Relaxed structures from a DFT study of interstitial C near the interface of SiO2 on the polar faces of 4H-SiC

They can include metastable forms and reference structures, such as a clean host or a free molecule. Learned potentials proposed many of the starting structures, and made any amorphous part.

A periodic cell (C183H16O126Si240, charge +1, net moment 1 μB), relaxed in HSE06:
565
Lattice="10.6704 11.089 0 -11.524 11.089 0 -0.8096 0.6209 25.9901" pbc="T T T"
C 4.052 4.621 0.533
C 3.634 15.716 0.511
C 3.167 7.585 0.625
C 2.743 18.709 0.637
C 0.95 5.288 0.721
C -4.943 6.856 0.711
C 6.17 6.862 0.702
C -2.824 9.026 0.71
C 8.28 9.034 0.702
C -3.555 12.132 0.739
C -6.585 12.72 0.66
C 4.509 12.718 0.664
C 0.55 16.382 0.733
C 1.888 2.376 0.777
C -1.089 3.044 0.809
C -1.922 6.063 0.822
C 0.179 8.282 0.819
C -5.788 9.812 0.79
C 5.309 9.812 0.78
C 2.326 10.547 0.769
C -8.775 10.558 0.773
C -0.667 11.193 0.777
C 10.431 11.204 0.781
C 7.539 12.12 0.751
C 1.466 13.46 0.768
C -1.504 14.135 0.798
C -4.488 14.976 0.782
C 6.606 14.97 0.788
C -2.332 17.144 0.821
C -0.241 19.374 0.812
Si 2.73 5.816 1.198
Si 3.202 13.985 1.247
Si 2.329 16.936 1.183
Si -6.22 8.081 1.342
Si 4.878 8.089 1.328
Si -4.061 10.322 1.283
Si 7.039 10.323 1.292
Si -7.898 13.964 1.261
Si -5.788 16.199 1.311
Si 5.309 16.212 1.302
Si 0.6 3.568 1.4
Si -2.365 4.314 1.409
Si -0.236 6.576 1.449
Si -3.25 7.319 1.363
Si 1.881 8.818 1.364
Si -1.121 9.495 1.392
Si -7.058 11.036 1.375
Si 4.039 11.042 1.376
Si -10.059 11.746 1.4
Si 1.034 11.745 1.392
Si -4.922 13.256 1.364
Si 6.173 13.259 1.365
Si 0.186 14.662 1.398
Si -2.779 15.398 1.408
Si -0.642 17.668 1.447
Si -3.64 18.416 1.369
Si 1.473 19.903 1.355
Si -1.53 20.591 1.388
Si -1.887 12.448 1.509
Si 9.207 12.448 1.52
C 2.745 5.833 3.131
C 2.326 16.927 3.131
C -3.223 7.316 3.241
C -6.219 8.068 3.223
C 4.876 8.063 3.204
C 1.908 8.794 3.237
C -4.062 10.309 3.198
C 7.034 10.305 3.199
C -7.06 11.032 3.249
C 4.037 11.029 3.247
C -4.927 13.236 3.244
C 6.169 13.234 3.245
C -7.902 13.98 3.175
C 3.195 13.982 3.169
C -5.795 16.198 3.197
C 5.301 16.195 3.2
C -3.646 18.405 3.238
C 1.48 19.89 3.239
C 0.618 3.603 3.273
C -2.363 4.352 3.275
C -0.224 6.565 3.297
C -1.098 9.516 3.268
C 1.045 11.75 3.266
C -10.053 11.753 3.273
C -1.919 12.471 3.34
C 9.176 12.471 3.348
C 0.196 14.692 3.271
C -2.787 15.438 3.272
C -0.646 17.656 3.296
C -1.523 20.606 3.264
Si 2.338 4.114 3.835
Si 4.445 6.334 3.827
Si -4.507 8.569 3.843
Si 6.591 8.568 3.84
Si 1.917 15.211 3.829
Si 4.022 17.426 3.829
Si 0.211 1.889 3.934
Si -0.655 4.838 3.903
Si -3.662 5.591 3.862
Si 1.491 7.063 3.861
Si -1.519 7.799 3.897
Si -7.489 9.302 3.873
Si 3.608 9.303 3.87
Si 0.616 10.022 3.887
Si -2.372 10.746 3.908
Si 8.728 10.745 3.91
Si -5.351 11.512 3.87
Si 5.746 11.515 3.871
Si -8.337 12.259 3.87
Si 2.76 12.265 3.864
Si -0.214 12.979 3.929
Si -3.223 13.715 3.9
Si 7.871 13.718 3.902
Si -6.213 14.468 3.852
Si 4.884 14.473 3.85
Si -1.075 15.927 3.899
Si -4.082 16.677 3.861
Si 1.074 18.157 3.858
Si -1.936 18.89 3.896
Si 0.194 21.11 3.89
C 2.343 4.121 5.738
C -3.656 5.593 5.749
C 4.452 6.34 5.724
C 1.493 7.069 5.749
C -4.508 8.564 5.738
C 6.587 8.561 5.733
C -6.211 14.468 5.745
C 4.886 14.466 5.746
C 1.918 15.211 5.735
C -4.082 16.682 5.745
C 4.027 17.43 5.729
C 1.068 18.159 5.749
C 0.201 1.894 5.802
C -0.655 4.845 5.775
C -1.513 7.804 5.774
C -7.49 9.302 5.762
C 3.608 9.299 5.757
C 0.623 10.025 5.775
C 8.723 10.75 5.784
C -2.373 10.751 5.783
C -5.354 11.503 5.757
C 5.743 11.502 5.756
C -8.339 12.258 5.765
C 2.758 12.258 5.761
C -0.225 12.982 5.797
C -3.227 13.717 5.774
C 7.869 13.717 5.776
C -1.08 15.935 5.772
C -1.94 18.893 5.772
C 0.194 21.115 5.779
Si 0.64 3.625 6.388
Si -2.371 4.358 6.378
Si 2.762 5.84 6.386
Si -0.217 6.575 6.376
Si -3.234 7.325 6.366
Si -6.213 8.064 6.374
Si 4.884 8.063 6.373
Si 1.908 8.794 6.392
Si -1.087 9.528 6.403
Si -4.082 10.275 6.4
Si 7.014 10.274 6.4
Si -7.059 11.023 6.396
Si 4.037 11.023 6.393
Si -10.042 11.754 6.41
Si 1.056 11.754 6.407
Si -1.944 12.48 6.39
Si 9.152 12.481 6.391
Si -4.938 13.223 6.382
Si 6.158 13.224 6.382
Si -7.91 13.978 6.392
Si 3.187 13.979 6.39
Si 0.215 14.714 6.384
Si -2.795 15.446 6.376
Si -5.795 16.198 6.363
Si 5.302 16.198 6.364
Si 2.337 16.93 6.386
Si -0.641 17.664 6.374
Si -3.66 18.414 6.364
Si 1.482 19.884 6.393
Si -1.513 20.617 6.404
C -0.211 6.581 8.246
C -3.236 7.333 8.237
C -2.793 15.446 8.248
C -5.798 16.201 8.241
C 5.299 16.2 8.242
C -0.638 17.671 8.245
C -3.663 18.422 8.235
C 0.646 3.628 8.26
C -2.366 4.357 8.251
C 2.76 5.841 8.279
C -6.211 8.064 8.264
C 4.886 8.063 8.263
C -9.19 8.797 8.279
C 1.908 8.796 8.278
C -1.085 9.535 8.282
C -4.083 10.28 8.287
C 7.013 10.278 8.286
C -7.062 11.021 8.287
C 4.035 11.02 8.285
C -10.044 11.758 8.294
C 1.053 11.758 8.291
C -1.947 12.479 8.257
C 9.15 12.479 8.259
C -4.944 13.215 8.259
C 6.154 13.214 8.26
C -7.91 13.974 8.286
C 3.187 13.973 8.284
C 0.219 14.716 8.257
C 2.333 16.93 8.279
C -1.512 20.623 8.283
Si -1.935 6.115 8.825
Si -1.483 14.194 8.848
Si -4.533 14.947 8.835
Si 6.564 14.946 8.836
Si -2.361 17.204 8.824
Si -1.056 3.105 8.851
Si 1.053 5.346 8.913
Si -4.933 6.831 8.889
Si -7.908 7.565 8.917
Si 3.189 7.565 8.918
Si 0.199 8.3 8.902
Si -2.801 9.046 8.904
Si -5.788 9.783 8.923
Si 5.308 9.783 8.922
Si -8.765 10.522 8.918
Si 2.332 10.522 8.916
Si -11.761 11.266 8.91
Si -0.664 11.266 8.908
Si -3.649 12.007 8.917
Si 7.447 12.007 8.917
Si -6.641 12.74 8.942
Si 4.456 12.74 8.941
Si -9.613 13.49 8.928
Si 1.484 13.49 8.925
Si -7.49 15.697 8.919
Si 3.607 15.697 8.918
Si 0.627 16.435 8.911
Si -5.36 17.92 8.889
Si -0.228 19.389 8.902
Si -3.227 20.135 8.904
C -1.044 3.094 10.708
C -1.935 6.122 10.67
C -1.471 14.183 10.705
C -4.542 14.938 10.682
C 6.556 14.937 10.682
C -2.362 17.211 10.668
C 1.052 5.343 10.818
C -4.932 6.831 10.781
C -7.905 7.568 10.818
C 3.193 7.568 10.819
C 0.195 8.296 10.788
C -2.802 9.046 10.794
C -5.789 9.785 10.823
C 5.308 9.784 10.823
C -8.77 10.525 10.802
C 2.328 10.524 10.801
C -11.766 11.275 10.797
C -0.668 11.275 10.795
C -3.646 12.013 10.822
C 7.451 12.013 10.823
C -9.616 13.5 10.829
C 1.481 13.499 10.826
C -7.486 15.699 10.822
C 3.611 15.698 10.82
C 0.624 16.432 10.816
C -5.359 17.92 10.782
C -0.233 19.384 10.788
C -3.229 20.135 10.794
C -6.645 12.74 10.867
C 4.453 12.74 10.866
Si -2.365 4.355 11.089
Si -2.792 15.444 11.088
Si -5.326 5.094 11.385
Si -0.258 6.562 11.396
Si -3.216 7.3 11.385
Si -9.201 8.8 11.417
Si 1.897 8.8 11.418
Si -1.084 9.544 11.392
Si -4.079 10.282 11.437
Si 7.019 10.281 11.437
Si -10.053 11.765 11.407
Si 1.044 11.766 11.405
Si -4.919 13.255 11.449
Si 6.178 13.255 11.449
Si -5.753 16.183 11.387
Si -0.686 17.651 11.395
Si -3.642 18.389 11.386
Si -1.511 20.632 11.394
Si -1.511 1.427 11.453
Si 0.603 3.623 11.458
Si 2.764 5.844 11.454
Si -6.197 8.062 11.461
Si 4.9 8.061 11.463
Si -7.076 10.999 11.479
Si 4.021 10.999 11.479
Si -1.938 12.516 11.45
Si -7.924 13.992 11.501
Si 3.173 13.991 11.499
Si 0.176 14.712 11.454
Si 2.337 16.933 11.45
C -2.359 4.34 12.811
C -2.786 15.429 12.81
C -5.281 5.084 13.262
C -0.286 6.533 13.294
C -3.198 7.27 13.277
C -9.222 8.798 13.288
C 1.877 8.798 13.291
C -1.083 9.56 13.258
C -4.08 10.283 13.323
C 7.018 10.282 13.323
C -10.05 11.769 13.262
C 1.047 11.769 13.26
C -5.708 16.173 13.264
C -0.714 17.622 13.293
C -3.625 18.359 13.279
C -1.509 20.648 13.26
C -1.516 1.455 13.425
C 0.563 3.628 13.409
C 2.783 5.86 13.356
C -6.18 8.058 13.399
C 4.917 8.057 13.402
C -7.08 10.982 13.399
C 4.018 10.982 13.401
C -1.943 12.544 13.421
C -4.905 13.27 13.378
C 6.193 13.27 13.377
C 0.135 14.717 13.403
C 2.356 16.95 13.351
C -7.943 14.014 13.462
C 3.154 14.013 13.458
Si -0.906 4.795 13.841
Si -3.461 5.438 13.786
Si -1.503 7.816 13.839
Si -1.332 15.883 13.838
Si -3.887 16.527 13.786
Si -1.93 18.905 13.842
Si -2.743 2.884 13.869
Si -6.545 6.301 13.913
Si 4.554 6.301 13.918
Si 1.419 7.074 13.892
Si -10.481 10.048 13.881
Si 0.615 10.048 13.878
Si -2.37 10.778 13.92
Si 8.727 10.777 13.923
Si -3.17 13.972 13.868
Si 0.992 18.162 13.888
Si 0.222 1.875 13.99
Si 2.244 4.2 14.044
Si -4.436 8.529 13.953
Si 6.662 8.529 13.955
Si -7.545 9.218 14.028
Si 3.554 9.218 14.032
Si -5.358 11.523 13.963
Si 5.742 11.522 13.96
Si -8.365 12.238 13.959
Si 2.732 12.239 13.958
Si -0.206 12.965 13.985
Si -6.177 14.507 13.957
Si 4.92 14.508 13.956
Si 1.817 15.288 14.036
C -2.38 4.409 15.127
C -2.805 15.497 15.126
H 1.26 7.145 15.34
H 0.831 18.233 15.335
O -6.31 6.17 15.541
O 4.79 6.166 15.546
O -1.561 7.948 15.468
O -10.43 10.217 15.525
O 0.664 10.217 15.522
O -2.364 10.519 15.549
O -1.989 19.036 15.472
O 0.423 1.66 15.65
O -4.108 8.567 15.582
O 6.989 8.567 15.585
O -7.778 8.946 15.644
O 8.733 10.518 15.552
O -5.471 11.545 15.579
O 5.639 11.54 15.576
O -8.575 12.12 15.588
O 2.518 12.12 15.587
O -0.009 12.75 15.645
O -6.013 14.724 15.587
O 5.084 14.728 15.585
O 1.987 4.493 15.662
O 3.326 8.944 15.651
O 1.56 15.579 15.651
Si -2.612 9.009 16.111
Si -3.039 20.098 16.118
H -2.398 4.45 16.212
Si -9.999 11.636 16.214
Si 1.092 11.638 16.208
H -2.821 15.538 16.211
Si -6.342 16.008 16.513
Si 4.752 16.014 16.509
H -0.701 1.771 17.088
Si 2.399 5.146 17.095
O 2.444 6.76 17.09
Si -8.037 8.257 17.103
Si 3.068 8.259 17.112
Si -5.319 11.855 17.142
Si 5.783 11.862 17.136
H -1.14 12.863 17.086
Si 1.966 16.235 17.084
O 2.007 17.848 17.078
O -4.09 12.883 17.321
O 7.022 12.877 17.322
O -7.647 15.664 17.401
O 3.445 15.672 17.395
O -4.834 5.296 17.642
O -5.26 16.378 17.648
O -2.35 8.957 17.678
O -6.651 12.57 17.746
O 4.452 12.597 17.713
O -2.783 20.052 17.686
O -6.586 8.208 17.796
O 4.515 8.215 17.816
O -9.878 11.504 17.816
O 1.203 11.503 17.81
O -5.047 10.424 17.862
O 6.04 10.436 17.872
O -1.523 12.654 17.947
O -1.08 1.565 17.951
O -9.038 9.103 18.053
O 2.063 9.107 18.058
O 1.515 4.615 18.344
O 1.07 15.696 18.318
Si -2.932 13.27 18.377
Si 8.177 13.259 18.381
O -2.39 3.791 18.513
O -2.821 14.891 18.503
Si -5.535 9.084 18.632
O -2.151 6.494 18.705
Si 5.563 9.099 18.651
O -2.59 17.59 18.703
Si -2.727 7.996 18.913
Si -9.622 10.329 18.931
Si 1.464 10.334 18.925
Si -3.146 19.097 18.93
O -4.336 8.073 19.013
Si -6.974 13.323 19.147
Si 4.113 13.346 19.111
O -4.755 19.191 19.05
Si -5.232 5.072 19.236
Si -5.653 16.14 19.241
O -8.53 13.726 19.309
O 2.55 13.713 19.263
O -6.039 14.587 19.417
O 5.033 14.613 19.409
Si -2.414 5.089 19.48
Si -2.84 16.183 19.478
Si 1.447 14.819 19.639
Si 1.886 3.74 19.668
H -6.275 5.977 19.707
O 0.064 10.026 19.663
H -6.706 17.034 19.715
O -0.355 21.123 19.665
O -3.368 12.584 19.777
O 7.745 12.561 19.779
O -6.224 9.568 19.997
O 4.867 9.59 20.013
O -3.888 5.253 20.123
O -8.58 10.666 20.147
O 2.503 10.689 20.14
O -4.314 16.34 20.129
O 0.532 3.033 20.203
O -2.087 8.622 20.242
O 4.538 12.286 20.244
O 0.093 14.116 20.182
O -6.564 12.265 20.286
O -2.481 19.698 20.259
O -1.323 4.867 20.646
Si 4.048 10.815 20.645
O -1.748 15.962 20.641
Si -7.036 10.777 20.666
Si -1.043 9.713 20.79
Si -1.434 20.787 20.815
O 2.415 4.693 20.909
O 2.002 15.761 20.867
Si -0.528 3.613 21.291
O -1.863 11.007 21.295
O 9.247 10.987 21.313
Si -2.862 12.284 21.271
Si 8.252 12.263 21.273
Si -0.948 14.709 21.284
O -1.559 2.471 21.738
O -1.989 13.573 21.736
O 1.023 6.722 21.819
O 0.627 17.8 21.767
O -0.319 9.011 22.064
O -0.681 20.108 22.079
Si 1.619 5.26 22.202
O -6.581 10.7 22.222
O 4.477 10.782 22.213
O -4.176 12.049 22.207
O 6.934 12.04 22.214
Si 1.228 16.346 22.169
O 0.385 4.232 22.506
O -0.017 15.322 22.482
O 3.932 8.142 22.631
Si 0.056 7.62 22.746
Si -0.235 18.731 22.767
Si -5.469 11.54 23.062
Si 5.634 11.552 23.058
O -1.233 6.742 23.185
O -1.551 17.882 23.234
O 2.109 16.593 23.507
O 2.486 5.523 23.563
C 3.899 8.137 23.795
O -6.288 12.676 23.846
O 4.864 12.666 23.91
O -2.318 4.445 24.139
O 0.904 7.933 24.112
O -2.673 15.531 24.114
O 0.713 19.02 24.054
O 6.139 10.559 24.229
O -7.409 14.8 24.244
O 3.664 14.777 24.233
O -1.304 2.058 24.345
O -6.02 5.983 24.329
O -7.167 8.171 24.284
O -4.431 8.252 24.299
O -4.922 10.664 24.293
O -1.75 13.106 24.338
O -6.543 17.138 24.319
O -4.72 19.302 24.288
O -2.807 21.515 24.345
O -8.703 10.117 24.356
O 2.374 10.05 24.368
O -2.377 10.364 24.359
O 0.016 11.231 24.354
O -11.084 11.253 24.354
O 2.255 12.613 24.361
O -8.888 12.674 24.386
Si -1.559 5.856 24.492
Si -1.917 16.946 24.489
Si 3.248 16.26 24.612
Si 3.62 5.149 24.659
Si -5.782 7.508 24.834
Si 2.206 8.517 24.81
Si -8.658 8.56 24.778
Si -3.786 9.675 24.845
Si 7.351 9.7 24.839
Si -7.436 13.292 24.766
Si 3.675 13.29 24.776
Si 5.503 7.471 24.872
Si -9.585 11.322 24.923
Si 1.51 11.31 24.925
Si -1.457 11.614 24.906
Si 9.657 11.656 24.911
Si -2.299 3.11 25.081
Si -2.712 14.198 25.064
O -0.138 5.657 25.301
O -0.513 16.751 25.312
O -2.57 6.761 25.38
O -4.066 13.229 25.355
O 7.053 13.182 25.366
O -2.982 17.797 25.379
H 0.998 3.001 25.673
H -0.668 8.86 25.717
H -6.628 10.444 25.688
H 4.478 10.466 25.678
H 0.572 14.095 25.664
H -5.262 15.561 25.679
H 5.832 15.582 25.684
H -1.064 19.951 25.708
